Relaxed surfaces of Al3Yb (P63/mmc)

Miller indices refer to the conventional cell with roughly a = 6.3 Å, c = 4.6 Å. A slab's termination, or an adsorbate's site, needn't be the most stable one. Unless it was free, the lattice is the bulk crystal's, which may come from another functional.

A (0001) slab (18 Al and 6 Yb atoms), relaxed in r2SCAN:
24
Lattice="6.0544 0 0 -3.0272 5.2433 0 0 0 27.016" pbc="T T F"
Yb 0 3.496 7.434
Al 1.413 0.816 7.657
Al 4.642 0.816 7.657
Al 3.027 3.612 7.657
Al 0 1.648 9.946
Al -1.6 4.419 9.946
Al 1.6 4.419 9.946
Yb 3.027 1.748 10.002
Al 1.387 0.801 12.326
Al 4.668 0.801 12.326
Yb 0 3.496 12.33
Al 3.027 3.642 12.326
Al 0 1.601 14.69
Yb 3.027 1.748 14.686
Al -1.641 4.443 14.69
Al 1.641 4.443 14.69
Yb 0 3.496 17.014
Al 1.427 0.824 17.07
Al 4.627 0.824 17.07
Al 3.027 3.595 17.07
Al 0 1.631 19.359
Al -1.614 4.428 19.359
Al 1.614 4.428 19.359
Yb 3.027 1.748 19.582

A (10-11) slab (18 Al and 6 Yb atoms), relaxed in r2SCAN:
24
Lattice="6.0544 0 0 3.0272 7.0484 0 0 0 25.0819" pbc="T T F"
Al 4.516 7.019 7.76
Al 7.593 7.019 7.76
Yb 3.027 2.355 8.639
Al 6.054 1.961 8.788
Al 3.027 5.31 9.223
Yb 6.054 4.934 9.3
Al 1.469 0.243 10.475
Al 4.585 0.243 10.475
Al 1.395 2.958 11.144
Al 4.659 2.958 11.144
Yb 3.027 5.224 12.204
Al 6.054 5.14 12.355
Al 6.054 1.156 12.727
Yb 3.027 1.071 12.878
Al 4.659 3.338 13.938
Al 7.449 3.338 13.938
Al 4.585 6.052 14.607
Al 7.523 6.052 14.607
Yb 6.054 1.362 15.782
Al 3.027 0.985 15.859
Al 6.054 4.334 16.294
Yb 3.027 3.941 16.443
Al 4.566 6.325 17.322
Al 7.543 6.325 17.322

A (10-13) slab (42 Al and 14 Yb atoms), relaxed in r2SCAN:
56
Lattice="6.0544 0 0 3.0272 16.42 0 0 0 25.4813" pbc="T T F"
Al 1.385 0.457 7.896
Al 4.67 0.457 7.896
Yb 6.054 7.178 8.016
Al 3.027 6.71 8.227
Yb 6.054 14.458 8.236
Al 3.027 14.515 8.494
Al 1.528 4.541 8.902
Al 4.527 4.541 8.902
Al 4.58 12.038 9.159
Al 7.529 12.038 9.159
Al 6.054 2.093 9.513
Yb 3.027 2.02 9.735
Yb 3.027 9.388 9.679
Al 6.054 9.724 9.729
Al 4.474 15.962 10.47
Al 7.635 15.962 10.47
Al 1.583 6.8 10.601
Al 4.471 6.8 10.601
Al 6.054 13.39 11.159
Al 3.027 4.513 11.302
Yb 3.027 13.457 11.303
Yb 6.054 4.352 11.461
Al 4.649 10.997 11.77
Al 7.459 10.997 11.77
Al 1.381 1.76 12.176
Al 4.673 1.76 12.176
Al 3.027 8.26 12.539
Yb 6.054 8.414 12.488
Al 3.027 15.885 12.943
Yb 6.054 15.731 12.993
Al 1.646 5.966 13.305
Al 4.408 5.966 13.305
Al 4.649 13.149 13.711
Al 7.459 13.149 13.711
Yb 3.027 3.374 14.021
Al 6.054 3.212 14.179
Yb 3.027 10.688 14.178
Al 6.054 10.756 14.322
Al 1.444 0.925 14.88
Al 4.61 0.925 14.88
Al 1.581 8.183 15.012
Al 4.474 8.183 15.012
Yb 6.054 5.705 15.746
Al 6.054 14.422 15.752
Yb 3.027 14.758 15.802
Al 3.027 5.632 15.968
Al 4.58 12.108 16.322
Al 7.529 12.108 16.322
Al 1.5 3.185 16.579
Al 4.555 3.185 16.579
Al 3.027 9.63 16.988
Yb 6.054 9.688 17.246
Al 6.054 1.016 17.254
Yb 3.027 0.548 17.465
Al 1.643 7.269 17.585
Al 4.412 7.269 17.585

A (10-12) slab (30 Al and 10 Yb atoms), relaxed in r2SCAN:
40
Lattice="6.0544 0 0 0 11.4959 0 0 0 25.2659" pbc="T T F"
Yb 3.027 0.341 7.557
Al 0 11.349 7.825
Al 1.586 5.194 8.184
Al 4.468 5.194 8.184
Al 1.56 9.326 8.739
Al 4.495 9.326 8.739
Yb 0 2.687 8.903
Al 3.027 3.038 8.995
Al 3.027 6.952 9.638
Yb 0 6.95 9.882
Al 1.446 0.276 10.178
Al 4.608 0.276 10.178
Al 1.571 4.553 10.853
Al 4.484 4.553 10.853
Al 0 9.6 11.103
Yb 3.027 9.441 11.333
Al 0 2.015 11.922
Yb 3.027 2.091 11.88
Al 1.659 6.93 12.33
Al 4.396 6.93 12.33
Al 1.369 11.279 12.936
Al 4.686 11.279 12.936
Al 3.027 4.698 13.344
Yb 0 4.622 13.386
Yb 0 8.768 13.933
Al 3.027 8.608 14.163
Al 1.457 2.16 14.413
Al 4.598 2.16 14.413
Al 1.581 6.437 15.088
Al 4.474 6.437 15.088
Yb 3.027 11.259 15.384
Al 0 11.257 15.628
Al 0 3.675 16.271
Yb 3.027 4.026 16.363
Al 1.467 8.883 16.527
Al 4.587 8.883 16.527
Al 1.441 1.519 17.081
Al 4.613 1.519 17.081
Al 3.027 6.86 17.441
Yb 0 6.372 17.709
